Relaxed structures: Pb(111) on TiAl-ended Ti3AlN(001) (antiperovskite structure)

The metal film is strained to fit the substrate, and the learned potential PET-MAD placed it. DFT then relaxed the substrate's upper half and the film's two nearest planes, with the rest of the film rigid.

The strained film alone (44 Pb atoms), relaxed in r2SCAN+rVV10:
44
Lattice="4.1047 4.1047 0 -16.4188 12.3141 0 0 0 28.8305" pbc="T T F"
Pb 1.742 1.873 14.743
Pb -4.223 3.704 14.725
Pb -0.845 4.449 14.748
Pb -6.818 6.338 14.749
Pb -3.495 7.021 14.723
Pb -9.418 8.948 14.734
Pb -6.09 9.69 14.728
Pb -8.696 12.239 14.747
Pb -11.288 14.9 14.724
Pb 2.49 5.202 14.756
Pb -12.05 11.506 14.752
Pb 3.259 3.292 17.446
Pb -2.739 5.145 17.436
Pb -8.694 7.004 17.434
Pb -1.983 8.502 17.413
Pb -11.29 9.643 17.44
Pb -13.896 12.271 17.413
Pb -0.106 2.545 17.465
Pb 0.633 5.888 17.454
Pb -5.344 7.743 17.455
Pb -7.944 10.363 17.454
Pb -10.548 13.01 17.458
Pb 0.65 0.7 20.323
Pb -1.962 3.312 20.323
Pb 1.396 4.058 20.323
Pb -4.574 5.924 20.323
Pb -1.216 6.67 20.323
Pb -7.186 8.536 20.323
Pb -3.828 9.282 20.323
Pb -13.157 10.402 20.323
Pb -9.799 11.148 20.323
Pb -6.44 11.894 20.323
Pb -12.411 13.76 20.323
Pb -1.34 1.322 23.184
Pb 2.018 2.068 23.184
Pb -3.952 3.934 23.184
Pb -0.594 4.68 23.184
Pb -6.564 6.546 23.184
Pb -3.206 7.292 23.184
Pb -9.177 9.158 23.184
Pb -5.818 9.904 23.184
Pb -11.789 11.77 23.184
Pb -8.43 12.516 23.184
Pb -11.042 15.128 23.184

The substrate's slab alone (14 Al, 14 N and 42 Ti atoms), relaxed in r2SCAN+rVV10:
70
Lattice="4.1047 4.1047 0 -16.4188 12.3141 0 0 0 28.8305" pbc="T T F"
N -2.052 2.053 5.5
N 2.053 2.053 5.5
N -6.156 6.157 5.5
N -2.052 6.157 5.5
N -10.261 10.262 5.5
N -6.156 10.262 5.5
N -10.261 14.367 5.5
Ti 0 2.052 5.82
Ti -2.052 4.105 5.819
Ti 2.052 4.105 5.819
Ti -8.209 6.157 5.82
Ti -4.104 6.157 5.82
Ti 0.001 6.157 5.82
Ti -10.262 8.21 5.819
Ti -6.157 8.21 5.819
Ti -2.052 8.21 5.819
Ti -12.314 10.262 5.82
Ti -8.209 10.262 5.82
Ti -14.367 12.314 5.819
Ti -10.262 12.314 5.819
Ti -12.314 14.366 5.82
Al 0 0 7.698
Ti -2.052 2.052 7.698
Ti 2.052 2.052 7.698
Al -4.105 4.105 7.698
Al 0 4.105 7.698
Ti -6.157 6.157 7.698
Ti -2.052 6.157 7.698
Al -8.209 8.209 7.698
Al -4.105 8.209 7.698
Ti -10.262 10.262 7.698
Ti -6.157 10.262 7.698
Al -12.314 12.314 7.698
Al -8.209 12.314 7.698
Ti -10.262 14.366 7.698
N -2.052 2.052 9.75
Ti 0 2.052 9.75
N 2.052 2.052 9.75
Ti -2.052 4.105 9.75
Ti 2.052 4.105 9.75
Ti -8.209 6.157 9.75
N -6.157 6.157 9.75
Ti -4.105 6.157 9.75
N -2.052 6.157 9.75
Ti 0 6.157 9.75
Ti -10.262 8.209 9.75
Ti -6.157 8.209 9.75
Ti -2.052 8.209 9.75
Ti -12.314 10.262 9.75
N -10.262 10.262 9.75
Ti -8.209 10.262 9.75
N -6.157 10.262 9.75
Ti -14.367 12.314 9.75
Ti -10.262 12.314 9.75
Ti -12.314 14.366 9.75
N -10.262 14.366 9.75
Al 0 -0.001 11.757
Ti -2.053 2.052 11.779
Ti 2.052 2.052 11.779
Al -4.104 4.104 11.757
Al 0 4.104 11.757
Ti -6.157 6.157 11.779
Ti -2.053 6.157 11.779
Al -8.209 8.209 11.757
Al -4.104 8.209 11.757
Ti -10.262 10.261 11.779
Ti -6.157 10.261 11.779
Al -12.314 12.313 11.757
Al -8.209 12.313 11.757
Ti -10.262 14.366 11.779

The strained film alone (44 Pb atoms), relaxed in r2SCAN+rVV10:
44
Lattice="4.1047 4.1047 0 -16.4188 12.3141 0 0 0 28.8305" pbc="T T F"
Pb -1.272 1.418 14.201
Pb 2.086 2.164 14.201
Pb -3.884 4.03 14.201
Pb -0.526 4.776 14.201
Pb -6.497 6.642 14.201
Pb -3.138 7.389 14.201
Pb -9.109 9.254 14.201
Pb -5.75 10 14.201
Pb -11.721 11.866 14.201
Pb -8.362 12.613 14.201
Pb -10.974 15.225 14.201
Pb 0.202 2.883 16.906
Pb 3.56 3.629 16.906
Pb -5.769 4.749 16.906
Pb -2.41 5.495 16.906
Pb 0.948 6.241 16.906
Pb -8.381 7.361 16.906
Pb -5.022 8.107 16.906
Pb -10.993 9.973 16.906
Pb -7.634 10.719 16.906
Pb -13.605 12.585 16.906
Pb -10.246 13.331 16.906
Pb 0.961 1.025 19.757
Pb -1.651 3.637 19.757
Pb 1.707 4.383 19.757
Pb -4.263 6.249 19.757
Pb -0.905 6.995 19.757
Pb -10.234 8.115 19.757
Pb -6.875 8.861 19.757
Pb -3.517 9.607 19.757
Pb -12.846 10.727 19.757
Pb -9.487 11.473 19.757
Pb -12.1 14.085 19.757
Pb -1.029 1.647 22.617
Pb 2.329 2.393 22.617
Pb -3.641 4.259 22.617
Pb -0.283 5.005 22.617
Pb -6.253 6.871 22.617
Pb -2.895 7.617 22.617
Pb -8.866 9.483 22.617
Pb -5.507 10.229 22.617
Pb -14.836 11.349 22.617
Pb -11.478 12.095 22.617
Pb -8.119 12.841 22.617
